Relaxed structures from a DFT study of interstitial Ru in SiC (P63mc)

They can include metastable forms and reference structures, such as a clean host or a free molecule. Learned potentials proposed many of the starting structures, and made any amorphous part.

A periodic cell (C48RuSi48, charge +4), relaxed in HSE06:
97
Lattice="0 0 10.0772 9.2335 5.3309 0 0 10.6619 0" pbc="T T T"
Si 0.013 5.349 0.001
Si 4.644 7.978 -0.001
Si 7.694 13.327 -0.001
Ru 1.157 11.213 1.352
C 1.556 2.539 1.846
C 0.002 5.319 1.893
C 3.062 5.287 1.878
C 6.115 5.335 1.887
C 1.556 7.973 1.898
C 4.612 7.97 1.889
C 7.637 8.053 1.89
C 3.188 10.652 1.862
C 6.166 10.675 1.88
C 4.643 13.332 1.888
C 7.709 13.306 1.893
C 8.91 5.417 2.105
Si 4.599 4.432 2.534
Si 3.107 7.052 2.539
Si 6.133 7.101 2.543
Si 4.704 9.734 2.531
Si 7.679 9.817 2.54
Si 6.161 12.423 2.537
Si 7.507 4.339 2.613
Si 1.525 4.491 2.554
Si 0.009 7.101 2.555
Si 3.192 12.445 2.599
Si 9.078 7.321 2.702
Si 1.862 9.554 2.742
C 1.545 4.428 4.413
C 4.619 4.433 4.413
C 0.014 7.101 4.433
C 3.09 7.092 4.419
C 6.165 7.1 4.425
C 4.641 9.761 4.41
C 7.703 9.779 4.419
C 3.093 12.426 4.446
C 6.164 12.432 4.42
C 9.224 7.133 4.501
C 1.581 9.744 4.506
C 7.684 15.085 4.465
Si 1.565 2.675 5.067
Si 0.002 5.325 5.056
Si 3.095 5.321 5.051
Si 6.137 5.331 5.056
Si 1.556 7.942 5.09
Si 4.629 7.984 5.051
Si 7.662 8.027 5.08
Si 3.138 10.656 5.078
Si 6.172 10.662 5.051
Si 4.644 13.331 5.058
Si 7.7 13.296 5.065
Si 9.23 15.982 5.054
C 1.559 2.676 6.939
C 0.016 5.326 6.934
C 3.085 5.329 6.93
C 6.146 5.323 6.922
C 1.561 7.975 6.949
C 4.632 7.991 6.929
C 7.691 8.02 6.936
C 3.124 10.651 6.938
C 6.175 10.66 6.93
C 4.637 13.331 6.932
C 7.7 13.314 6.938
C 0.008 10.662 6.963
Si 0.003 3.561 7.55
Si 3.112 3.564 7.549
Si 7.64 6.255 7.495
Si 0.014 8.834 7.514
Si 3.104 8.865 7.549
Si 1.604 11.561 7.472
Si 4.663 11.563 7.549
Si 1.552 6.202 7.573
Si 4.619 6.218 7.559
Si 6.154 8.896 7.569
Si 7.711 11.539 7.565
Si 6.17 14.215 7.562
C 0.002 3.568 9.449
C 3.113 3.573 9.446
C 7.639 6.261 9.393
C 0.015 8.873 9.44
C 3.111 8.863 9.442
C 1.643 11.572 9.374
C 4.679 11.57 9.438
Si 9.174 5.353 9.522
C 1.551 6.229 9.467
C 4.627 6.215 9.455
C 6.165 8.895 9.463
C 7.722 11.56 9.459
C 6.174 14.219 9.458
Si 1.557 2.753 9.975
Si 3.223 10.612 9.979
Si 3.088 5.345 10.067
Si 6.143 5.319 10.07
Si 1.573 8.004 10.07
Si 7.696 8.021 10.067
Si 6.195 10.667 10.072
Si 4.64 13.333 10.074

A periodic cell (C48RuSi48, charge +3, net moment 1 μB), relaxed in HSE06:
97
Lattice="0 0 10.0772 9.2335 5.3309 0 0 10.6619 0" pbc="T T T"
Si 0.014 5.346 0.004
Si 4.643 7.982 0.002
Ru 1.144 11.241 1.397
C 1.575 2.647 1.868
C 0.006 5.324 1.895
C 3.075 5.302 1.88
C 6.106 5.338 1.888
C 1.569 7.946 1.895
C 4.618 7.982 1.892
C 7.644 8.048 1.893
C 3.192 10.661 1.867
C 6.169 10.673 1.881
C 4.646 13.334 1.887
C 7.709 13.308 1.89
C 8.897 5.359 2.079
Si 4.593 4.436 2.53
Si 1.544 4.48 2.539
Si 0.011 7.098 2.548
Si 3.112 7.056 2.533
Si 6.137 7.105 2.543
Si 4.694 9.746 2.53
Si 7.685 9.816 2.536
Si 6.161 12.421 2.532
Si 7.488 4.34 2.618
Si 3.179 12.458 2.591
Si 9.12 7.358 2.689
Si 1.836 9.556 2.703
C 1.547 4.436 4.413
C 4.618 4.433 4.414
C 0.012 7.103 4.43
C 3.093 7.093 4.418
C 6.165 7.1 4.427
C 4.64 9.762 4.412
C 7.704 9.778 4.42
C 3.09 12.428 4.443
C 6.161 12.43 4.417
C 9.223 7.135 4.491
C 1.579 9.74 4.489
C 7.677 15.083 4.466
Si 3.091 5.322 5.05
Si 4.629 7.986 5.05
Si 0.001 10.649 5.04
Si 1.562 2.679 5.064
Si 0.007 5.327 5.052
Si 6.136 5.33 5.059
Si 1.559 7.947 5.081
Si 7.668 8.023 5.08
Si 3.127 10.653 5.07
Si 6.171 10.66 5.05
Si 4.64 13.328 5.055
Si 7.697 13.296 5.061
C 1.557 2.674 6.937
C 0.014 5.326 6.933
C 3.086 5.327 6.93
C 6.147 5.323 6.926
C 1.56 7.973 6.942
C 4.631 7.991 6.931
C 7.692 8.012 6.939
C 0.01 10.657 6.94
C 3.115 10.651 6.935
C 6.173 10.658 6.931
C 4.635 13.328 6.931
C 7.697 13.31 6.931
Si 7.658 6.24 7.504
Si 0.011 8.836 7.511
Si 1.59 11.557 7.486
Si 4.655 11.558 7.549
Si 0.004 3.559 7.552
Si 3.108 3.561 7.55
Si 1.552 6.203 7.571
Si 4.619 6.218 7.561
Si 3.099 8.866 7.551
Si 6.156 8.891 7.57
Si 7.71 11.539 7.564
Si 6.169 14.213 7.56
C 0.003 3.566 9.45
C 3.115 3.573 9.445
C 7.655 6.244 9.398
C 0.011 8.853 9.414
C 3.107 8.865 9.445
C 1.633 11.578 9.379
C 4.674 11.566 9.439
C 1.553 6.223 9.464
C 4.629 6.219 9.455
C 6.169 8.889 9.463
C 7.719 11.555 9.458
C 6.173 14.218 9.456
Si 9.192 5.326 9.623
Si 1.562 2.75 9.992
Si 3.206 10.619 9.993
Si 3.092 5.344 10.071
Si 6.146 5.321 10.07
Si 1.566 7.998 10.071
Si 7.702 8.009 10.07
Si 6.193 10.663 10.073
Si 4.64 13.331 10.074
Si 7.696 13.323 10.071

A periodic cell (C48RuSi48, net moment 2 μB), relaxed in HSE06:
97
Lattice="0 0 10.0772 9.2335 5.3309 0 0 10.6619 0" pbc="T T T"
Si 4.618 2.666 0.007
Si -0.001 5.345 0.016
Si 3.082 5.347 0.014
Si 6.142 5.327 0.011
Si 1.541 8.004 0.009
Si 4.629 7.99 0.016
Si 7.703 7.993 0.011
Si 6.17 10.657 0.013
Si 7.684 13.316 0.011
Ru 1.292 0.763 1.407
C 4.636 2.678 1.894
C 1.601 2.828 1.906
C 6.109 5.331 1.9
C 3.087 5.353 1.897
C 1.554 7.943 1.899
C 4.632 7.988 1.902
C 7.656 8.037 1.9
C 3.235 10.634 1.905
C 6.173 10.657 1.897
C 9.232 10.682 1.902
C 7.666 13.283 1.9
C 8.995 15.808 1.906
Si 4.59 4.449 2.529
Si 1.551 4.511 2.539
Si 3.103 7.098 2.531
Si 6.152 7.099 2.536
Si 4.674 9.754 2.537
Si 7.696 9.802 2.532
Si 6.145 12.412 2.529
Si 9.22 12.442 2.535
Si 3.142 1.818 2.584
Si 9.179 7.313 2.632
Si 1.662 9.628 2.626
Si 7.564 15.026 2.567
C 3.079 1.779 4.446
C 4.604 4.44 4.423
C 7.662 4.425 4.444
C 1.541 4.472 4.428
C 3.086 7.112 4.426
C 6.159 7.103 4.43
C 4.64 9.762 4.427
C 7.7 9.781 4.427
C 6.146 12.431 4.423
C 9.229 12.447 4.429
C 9.219 7.138 4.469
C 1.553 9.749 4.467
Si 1.542 2.694 5.047
Si 9.221 5.326 5.019
Si 3.101 10.652 5.045
Si 4.621 2.669 5.056
Si 0.001 5.342 5.053
Si 3.079 5.34 5.055
Si 6.139 5.328 5.054
Si 1.545 7.977 5.069
Si 4.625 7.994 5.053
Si 7.679 8.014 5.071
Si 6.162 10.66 5.054
Si 7.682 13.316 5.054
C 1.542 2.685 6.92
C 4.622 2.669 6.936
C 0 5.336 6.938
C 3.08 5.338 6.939
C 6.144 5.329 6.932
C 9.227 5.328 6.911
C 1.544 7.984 6.941
C 4.621 7.995 6.938
C 7.686 8.008 6.942
C 3.095 10.656 6.919
C 6.161 10.661 6.939
C 7.686 13.319 6.932
Si 1.554 0.898 7.506
Si 7.679 6.226 7.536
Si 9.231 14.198 7.535
Si 3.087 3.562 7.558
Si 6.158 3.555 7.569
Si 1.541 6.215 7.577
Si 4.616 6.223 7.572
Si 3.082 8.88 7.559
Si 6.152 8.889 7.578
Si 9.231 8.892 7.559
Si 7.696 11.548 7.572
Si 4.627 11.555 7.558
C 1.589 11.575 9.331
C 3.102 3.578 9.447
C 7.654 6.229 9.42
C 4.649 11.559 9.447
C 9.222 14.173 9.418
C 6.157 3.555 9.463
C 1.542 6.223 9.468
C 4.618 6.223 9.462
C 3.09 8.865 9.452
C 6.161 8.885 9.468
C 9.222 8.905 9.452
C 7.697 11.549 9.462
Si 9.162 15.949 9.907
Si 1.545 2.746 10.031
Si 3.148 10.628 10.031

A periodic cell (C48RuSi48, charge +2), relaxed in DD-RSH-CAM:
97
Lattice="0 0 10.0772 9.2335 5.3309 0 0 10.6619 0" pbc="T T T"
Si 0.008 0.004 0
Si 1.539 2.658 0
Si 3.081 5.326 0.009
Si 6.159 5.335 0.008
Si 4.612 7.996 0.009
Si 3.072 10.665 0
Si 6.154 10.666 0.009
Si 9.231 10.657 0.009
Si 7.7 13.327 0.008
C 4.728 2.729 1.849
C 1.536 2.668 1.916
C 3.085 5.308 1.902
C 6.173 5.347 1.902
C 9.232 5.33 1.914
C 1.538 7.866 1.851
C 4.593 7.999 1.901
C 7.582 8.06 1.851
C 9.225 10.639 1.901
C 3.08 10.658 1.916
C 6.14 10.679 1.902
C 7.718 13.333 1.902
Si 3.289 1.898 2.464
Si 4.642 4.478 2.535
Si 3.094 7.066 2.535
Si 6.109 7.112 2.535
Si 9.023 7.229 2.459
Si 1.539 9.529 2.46
Si 7.666 9.808 2.535
Si 6.199 12.443 2.535
Si 9.214 12.396 2.535
Si 7.687 4.438 2.557
Si 1.537 4.452 2.558
Si 4.625 9.767 2.558
Ru 1.539 0.888 3.211
C 4.617 4.443 4.424
C 7.681 4.434 4.44
C 1.539 4.457 4.44
C -0.001 7.106 4.425
C 3.078 7.107 4.425
C 6.154 7.108 4.425
C 9.217 7.118 4.448
C 1.54 9.753 4.448
C 4.63 9.765 4.44
C 7.694 9.774 4.425
C 6.157 12.438 4.424
C 3.095 1.786 4.451
Si 1.54 2.728 5.114
Si 4.64 2.678 5.062
Si 3.086 5.335 5.062
Si 6.149 5.335 5.062
Si 9.18 5.3 5.114
Si 1.539 7.971 5.06
Si 4.617 7.988 5.062
Si 7.673 8.008 5.059
Si 3.133 10.63 5.114
Si 6.164 10.666 5.062
Si 9.227 10.665 5.062
Si 7.695 13.318 5.062
C 4.619 2.666 6.942
C 3.084 5.328 6.942
C 6.157 5.335 6.942
C 1.54 7.994 6.941
C 4.613 7.993 6.942
C 7.694 7.997 6.94
C 6.157 10.667 6.942
C 9.23 10.659 6.942
C 7.7 13.324 6.942
C 1.54 2.668 6.968
C 3.081 10.66 6.968
C 9.232 15.991 6.967
Si 3.087 3.559 7.58
Si 1.541 6.207 7.562
Si 4.618 6.219 7.577
Si 7.688 6.223 7.579
Si 0 8.875 7.579
Si 3.08 8.876 7.58
Si 6.147 8.891 7.562
Si 9.228 8.89 7.58
Si 1.541 11.55 7.58
Si 4.627 11.553 7.58
Si 7.696 11.55 7.577
Si 6.168 14.222 7.563
C 1.541 0.889 9.472
C 3.083 3.551 9.473
C 6.176 3.565 9.45
C 1.541 6.199 9.45
C 4.619 6.219 9.472
C 7.698 6.224 9.473
C 0.006 8.884 9.473
C 3.075 8.883 9.473
C 6.139 8.896 9.45
C 9.231 8.882 9.473
C 4.617 11.555 9.473
C 7.696 11.551 9.472
Si 4.644 2.681 10.042
Si 1.539 7.965 10.043
Si 7.668 8.012 10.043

A periodic cell (C48RuSi48, charge +1, net moment 1 μB), relaxed in DD-RSH-CAM:
97
Lattice="0 0 10.0772 9.2335 5.3309 0 0 10.6619 0" pbc="T T T"
Si 1.537 2.655 0.01
Si 3.079 5.323 0.013
Si 6.157 5.339 0.011
Si 4.608 7.996 0.009
Si 3.065 10.667 0.012
Si 6.15 10.666 0.013
Si 9.229 10.654 0.009
Si 7.703 13.324 0.011
C 1.537 2.672 1.909
C 4.732 2.732 1.853
C 3.08 5.31 1.905
C 9.175 5.297 1.865
C 6.156 5.351 1.901
C 1.536 7.873 1.852
C 4.592 8 1.901
C 7.587 8.054 1.852
C 9.224 10.638 1.901
C 3.079 10.659 1.914
C 6.138 10.673 1.904
C 7.713 13.317 1.901
Si 3.285 1.899 2.474
Si 7.673 4.43 2.53
Si 4.636 4.478 2.538
Si 3.088 7.072 2.534
Si 6.111 7.114 2.533
Si 9.03 7.187 2.454
Si 1.505 9.556 2.453
Si 7.668 9.8 2.533
Si 6.196 12.437 2.538
Si 9.216 12.396 2.534
Si 1.534 4.44 2.55
Si 4.611 9.77 2.553
Ru 1.559 11.56 3.254
C 1.542 4.452 4.437
C 4.629 4.454 4.428
C 0.007 7.102 4.425
C 3.082 7.104 4.425
C 6.155 7.115 4.424
C 4.627 9.77 4.438
C 7.694 9.777 4.425
C 6.172 12.441 4.428
C 7.684 15.097 4.427
C 3.156 1.823 4.494
C 9.205 7.119 4.459
C 1.534 9.737 4.462
Si 1.559 2.714 5.107
Si 3.088 5.332 5.058
Si 6.157 5.341 5.054
Si 1.545 7.974 5.059
Si 4.617 7.994 5.057
Si 7.68 8.01 5.056
Si 3.128 10.653 5.106
Si 6.162 10.669 5.058
Si 9.232 10.661 5.056
Si 7.705 13.322 5.054
Si 4.666 13.354 5.082
Si 9.186 15.962 5.107
C 3.085 5.327 6.941
C 6.158 5.338 6.937
C 1.544 7.988 6.941
C 4.614 7.995 6.939
C 7.692 8.002 6.939
C 6.156 10.668 6.941
C 9.231 10.659 6.939
C 7.703 13.325 6.938
C 1.542 2.668 6.97
C 3.082 10.662 6.97
C 4.637 13.338 6.963
C 9.229 15.989 6.968
Si 1.539 0.887 7.585
Si 3.091 3.557 7.582
Si 1.542 6.206 7.564
Si 4.619 6.22 7.574
Si 7.686 6.228 7.573
Si 0.005 8.871 7.574
Si 3.081 8.878 7.578
Si 6.147 8.893 7.563
Si 9.229 8.889 7.577
Si 4.627 11.558 7.582
Si 7.697 11.55 7.574
Si 6.177 14.227 7.573
C 1.527 0.882 9.475
C 3.083 3.548 9.475
C 6.182 3.568 9.458
C 1.54 6.195 9.452
C 4.615 6.219 9.469
C 7.686 6.231 9.459
C 0.007 8.871 9.46
C 3.073 8.883 9.471
C 6.136 8.897 9.452
C 9.229 8.881 9.469
C 7.693 11.548 9.469
C 4.614 11.556 9.476
Si 1.538 7.964 10.046
Si 7.667 8.011 10.046
Si 4.645 2.681 10.051
Si 9.214 5.32 10.07

A periodic cell (C48RuSi48), relaxed in DD-RSH-CAM:
97
Lattice="0 0 10.0772 9.2335 5.3309 0 0 10.6619 0" pbc="T T T"
Si 4.625 2.671 0.011
Si 0.003 5.341 0.016
Si 3.084 5.339 0.015
Si 6.151 5.339 0.002
Si 1.541 8.008 0.007
Si 4.626 7.995 0.016
Si 7.706 7.995 0.008
Si 6.165 10.663 0.015
Si 7.699 13.32 0.003
Ru 1.238 0.717 1.515
C 8.87 15.774 1.602
C 4.643 2.682 1.899
C 1.608 2.797 1.894
C 0.009 5.343 1.905
C 3.091 5.345 1.899
C 6.112 5.351 1.898
C 1.564 7.953 1.911
C 4.63 7.999 1.905
C 7.669 8.043 1.91
C 3.225 10.66 1.891
C 6.171 10.666 1.899
C 7.686 13.279 1.899
Si 1.559 4.495 2.539
Si 4.599 4.454 2.531
Si 0.004 7.106 2.541
Si 3.108 7.093 2.535
Si 6.155 7.115 2.541
Si 4.669 9.767 2.538
Si 7.696 9.808 2.535
Si 6.154 12.418 2.531
Si 7.567 15.03 2.545
Si 3.143 1.817 2.591
Si 9.206 7.355 2.682
Si 1.733 9.63 2.681
C 4.61 4.44 4.423
C 7.674 4.431 4.419
C 1.545 4.466 4.429
C 0.002 7.113 4.433
C 3.092 7.106 4.428
C 6.16 7.109 4.432
C 4.638 9.768 4.428
C 7.699 9.789 4.428
C 6.15 12.435 4.423
C 3.082 1.78 4.454
C 9.212 7.15 4.504
C 1.562 9.736 4.502
Si 6.145 5.33 5.046
Si 9.225 5.327 5.018
Si 7.687 13.32 5.046
Si 1.546 2.694 5.066
Si 4.626 2.671 5.061
Si 0.004 5.34 5.056
Si 3.085 5.336 5.059
Si 1.554 7.964 5.08
Si 4.626 7.996 5.056
Si 7.672 8.027 5.081
Si 3.105 10.655 5.065
Si 6.162 10.666 5.058
C 1.542 2.68 6.934
C 4.623 2.669 6.939
C 0.003 5.334 6.942
C 3.08 5.332 6.943
C 6.141 5.329 6.921
C 9.216 5.322 6.901
C 1.552 7.973 6.941
C 4.62 7.998 6.942
C 7.681 8.02 6.941
C 3.091 10.658 6.934
C 6.157 10.663 6.943
C 7.685 13.316 6.921
Si 1.534 0.886 7.51
Si 7.668 6.237 7.518
Si 0.002 8.854 7.518
Si 3.089 3.558 7.567
Si 6.162 3.558 7.567
Si 1.543 6.212 7.585
Si 4.616 6.222 7.571
Si 3.081 8.879 7.566
Si 6.15 8.892 7.585
Si 9.23 8.891 7.566
Si 7.696 11.548 7.572
Si 4.625 11.558 7.566
C 1.552 0.896 9.342
C 7.638 6.252 9.379
C 0 8.82 9.377
C 3.101 3.568 9.454
C 6.166 3.56 9.464
C 1.546 6.221 9.476
C 4.614 6.224 9.463
C 3.089 8.875 9.458
C 6.16 8.891 9.476
C 9.231 8.901 9.458
C 7.696 11.546 9.463
C 4.641 11.565 9.454
Si 9.12 5.266 9.877
Si 1.548 2.707 10.029
Si 3.118 10.651 10.029

A periodic cell (C48RuSi48, charge -1, net moment 1 μB), relaxed in DD-RSH-CAM:
97
Lattice="0 0 10.0772 9.2335 5.3309 0 0 10.6619 0" pbc="T T T"
Si 0.008 5.346 0.004
Si 3.089 5.343 0.006
Si 6.156 5.331 0.003
Si 4.637 7.992 0.005
Si 7.723 7.988 0.007
Si 6.174 10.659 0.004
Ru 1.369 0.897 1.387
C 9.114 15.651 1.808
C 4.64 2.68 1.885
C 1.617 2.89 1.92
C 6.14 5.337 1.892
C 0.003 5.367 1.89
C 3.107 5.369 1.889
C 1.567 7.948 1.882
C 4.649 7.991 1.89
C 7.669 8.044 1.896
C 3.224 10.599 1.885
C 6.174 10.661 1.888
C 7.668 13.284 1.886
Si 1.561 4.541 2.534
Si 4.609 4.454 2.517
Si 3.114 7.117 2.514
Si 6.169 7.105 2.524
Si 4.664 9.757 2.522
Si 7.703 9.808 2.521
Si 6.149 12.418 2.513
Si 9.227 12.454 2.512
Si 7.626 15.045 2.526
Si 3.131 1.821 2.573
Si 9.227 7.358 2.616
Si 1.56 9.668 2.584
C 3.089 1.787 4.438
C 4.612 4.448 4.414
C 7.668 4.436 4.415
C 1.548 4.493 4.425
C 0.001 7.126 4.411
C 3.095 7.123 4.412
C 6.167 7.11 4.42
C 1.545 9.764 4.44
C 4.648 9.766 4.414
C 7.707 9.79 4.418
C 6.152 12.438 4.411
C 9.222 7.148 4.457
Si 1.549 2.704 5.031
Si 4.625 2.674 5.044
Si 6.151 5.332 5.039
Si 9.221 5.336 5.001
Si 0.008 5.355 5.042
Si 3.088 5.352 5.045
Si 1.55 7.993 5.044
Si 4.633 8.002 5.041
Si 3.1 10.656 5.02
Si 6.166 10.666 5.041
Si 7.689 13.33 5.033
Si 7.688 8.02 5.06
C 1.546 2.687 6.905
C 4.627 2.672 6.924
C 0.005 5.343 6.926
C 3.089 5.341 6.929
C 6.154 5.333 6.922
C 9.226 5.33 6.886
C 1.552 7.989 6.917
C 4.63 7.997 6.928
C 7.693 8.01 6.934
C 3.098 10.657 6.896
C 6.167 10.664 6.926
C 7.692 13.325 6.914
Si 0.005 3.565 7.548
Si 7.694 6.225 7.538
Si 0.008 8.874 7.523
Si 3.088 8.884 7.546
Si 1.547 11.552 7.495
Si 4.628 11.556 7.545
Si 3.09 3.561 7.55
Si 6.164 3.559 7.56
Si 1.548 6.221 7.562
Si 4.625 6.224 7.564
Si 6.161 8.892 7.57
Si 7.701 11.555 7.56
C 1.587 11.53 9.295
C 3.104 3.574 9.437
C 7.67 6.226 9.422
C 0.003 8.837 9.394
C 3.1 8.863 9.435
C 9.23 8.91 9.436
C 7.702 11.549 9.449
C 4.656 11.559 9.433
C 1.552 6.221 9.453
C 4.627 6.222 9.453
C 6.174 8.884 9.46
C 6.164 14.219 9.454
Si 1.543 2.727 10.027
Si 3.143 10.636 10.018
Si 9.161 15.933 9.982
Si 1.549 8.002 10.071
Si 4.62 13.325 10.076
Si 7.697 13.319 10.076

A periodic cell (C48RuSi48, charge -2), relaxed in DD-RSH-CAM:
97
Lattice="0 0 10.0772 9.2335 5.3309 0 0 10.6619 0" pbc="T T T"
Si 4.608 2.661 0.002
Si 0.009 5.347 0.007
Si 3.085 5.349 0.008
Si 6.154 5.331 0.007
Si 1.547 8.024 0.002
Si 4.635 7.996 0.007
Si 7.723 7.99 0.002
Si 6.174 10.659 0.008
Si 7.693 13.326 0.008
Ru 1.528 0.89 1.262
C 4.65 2.685 1.885
C 6.125 5.326 1.892
C 0.001 5.37 1.891
C 3.089 5.371 1.892
C 1.546 7.975 1.885
C 4.651 7.981 1.891
C 7.679 8.014 1.884
C 6.194 10.652 1.892
C 7.674 13.304 1.892
C 1.564 2.864 1.96
C 3.255 10.582 1.956
C 9.068 15.892 1.968
Si 7.633 4.409 2.532
Si 1.543 4.514 2.529
Si 4.599 4.455 2.514
Si 3.099 7.129 2.513
Si 6.166 7.09 2.513
Si 4.678 9.745 2.528
Si 7.722 9.782 2.513
Si 6.157 12.419 2.514
Si 9.222 12.458 2.514
Si 3.141 1.817 2.561
Si 9.177 7.14 2.563
Si 1.537 9.711 2.562
C 3.092 1.786 4.433
C 4.606 4.446 4.415
C 7.656 4.421 4.425
C 1.544 4.496 4.422
C 3.091 7.126 4.414
C 6.169 7.099 4.415
C 9.23 7.117 4.434
C 1.545 9.768 4.433
C 4.664 9.753 4.421
C 7.716 9.777 4.414
C 6.153 12.429 4.414
C 9.232 12.457 4.415
Si 1.545 2.697 5.001
Si 4.621 2.668 5.042
Si 6.149 5.324 5.042
Si 9.216 5.321 5.001
Si 0.01 5.352 5.041
Si 3.081 5.352 5.041
Si 1.546 8.003 5.042
Si 4.639 7.996 5.041
Si 7.703 8 5.043
Si 3.108 10.652 5.001
Si 6.174 10.655 5.04
Si 7.685 13.326 5.042
C 1.544 2.691 6.878
C 4.627 2.672 6.923
C 0.004 5.345 6.927
C 3.086 5.345 6.926
C 6.152 5.333 6.927
C 9.222 5.325 6.878
C 1.546 7.996 6.924
C 4.63 7.994 6.927
C 7.697 8.004 6.924
C 3.103 10.655 6.878
C 6.171 10.663 6.926
C 7.695 13.325 6.928
Si 1.547 0.893 7.475
Si 0.01 3.561 7.544
Si 3.083 3.56 7.544
Si 7.702 6.222 7.544
Si 0.006 8.89 7.544
Si 3.088 8.89 7.545
Si 4.624 11.553 7.544
Si 6.162 3.558 7.565
Si 1.547 6.226 7.566
Si 4.624 6.225 7.567
Si 6.165 8.889 7.565
Si 7.702 11.554 7.567
C 1.565 11.558 9.236
C 3.105 3.588 9.431
C 7.673 6.225 9.43
C 3.103 8.864 9.433
C 9.229 8.916 9.432
C 4.659 11.557 9.432
C 9.228 14.194 9.43
C 6.159 3.556 9.456
C 1.548 6.234 9.456
C 4.625 6.226 9.455
C 6.173 8.886 9.456
C 7.703 11.555 9.455
Si 1.551 2.734 10.026
Si 9.184 5.301 10.029
Si 3.14 10.639 10.025

A periodic cell (C48RuSi48, charge +4), relaxed in DD-RSH-CAM:
97
Lattice="0 0 10.0772 9.2335 5.3309 0 0 10.6619 0" pbc="T T T"
Si 0.013 5.349 0.001
Ru 1.157 11.213 1.353
C 1.56 2.539 1.843
C 0.001 5.318 1.893
C 3.062 5.287 1.877
C 6.116 5.336 1.886
C 1.555 7.973 1.898
C 4.612 7.969 1.889
C 7.637 8.053 1.89
C 3.187 10.653 1.862
C 6.165 10.674 1.879
C 4.644 13.332 1.887
C 7.709 13.304 1.892
C 8.913 5.413 2.104
Si 4.6 4.432 2.534
Si 3.107 7.052 2.539
Si 6.134 7.101 2.544
Si 4.704 9.733 2.531
Si 7.678 9.816 2.54
Si 6.161 12.423 2.538
Si 7.508 4.337 2.611
Si 1.525 4.492 2.554
Si 0.008 7.1 2.555
Si 3.191 12.444 2.598
Si 9.08 7.319 2.7
Si 1.86 9.556 2.743
C 1.545 4.428 4.414
C 4.619 4.433 4.414
C 0.014 7.101 4.433
C 3.09 7.092 4.42
C 6.165 7.1 4.425
C 4.64 9.761 4.41
C 7.703 9.779 4.42
C 3.093 12.426 4.446
C 6.164 12.432 4.42
C 9.224 7.134 4.501
C 1.581 9.744 4.507
C 7.684 15.085 4.464
Si 1.565 2.674 5.067
Si 0.002 5.325 5.056
Si 3.095 5.321 5.051
Si 6.137 5.331 5.055
Si 1.556 7.942 5.09
Si 4.629 7.985 5.051
Si 7.662 8.028 5.08
Si 3.138 10.656 5.078
Si 6.172 10.662 5.051
Si 4.644 13.331 5.058
Si 7.701 13.296 5.064
Si 9.231 15.983 5.054
C 1.559 2.677 6.939
C 0.016 5.326 6.934
C 3.084 5.329 6.931
C 6.146 5.323 6.922
C 1.561 7.975 6.95
C 4.632 7.991 6.93
C 7.691 8.02 6.936
C 3.124 10.651 6.939
C 6.174 10.661 6.931
C 4.637 13.331 6.932
C 7.7 13.314 6.938
C 0.008 10.663 6.963
Si 3.112 3.564 7.549
Si 7.641 6.255 7.495
Si 0.013 8.834 7.513
Si 3.104 8.865 7.55
Si 1.604 11.561 7.472
Si 4.662 11.563 7.549
Si 0.003 3.561 7.55
Si 1.551 6.202 7.573
Si 4.619 6.219 7.559
Si 6.154 8.896 7.569
Si 7.71 11.54 7.565
Si 6.17 14.215 7.562
C 0.002 3.568 9.449
C 3.114 3.573 9.445
C 7.64 6.261 9.394
C 0.015 8.873 9.441
C 3.111 8.863 9.442
C 1.643 11.573 9.375
C 4.679 11.57 9.438
Si 9.175 5.354 9.523
C 1.551 6.229 9.467
C 4.627 6.215 9.455
C 6.165 8.895 9.463
C 7.722 11.56 9.459
C 6.174 14.22 9.458
Si 1.558 2.752 9.975
Si 3.221 10.613 9.979
Si 3.088 5.345 10.066
Si 6.143 5.32 10.07
Si 1.573 8.004 10.07
Si 4.643 7.978 10.076
Si 7.696 8.021 10.067
Si 6.195 10.667 10.072
Si 4.64 13.333 10.074
Si 7.694 13.327 10.076
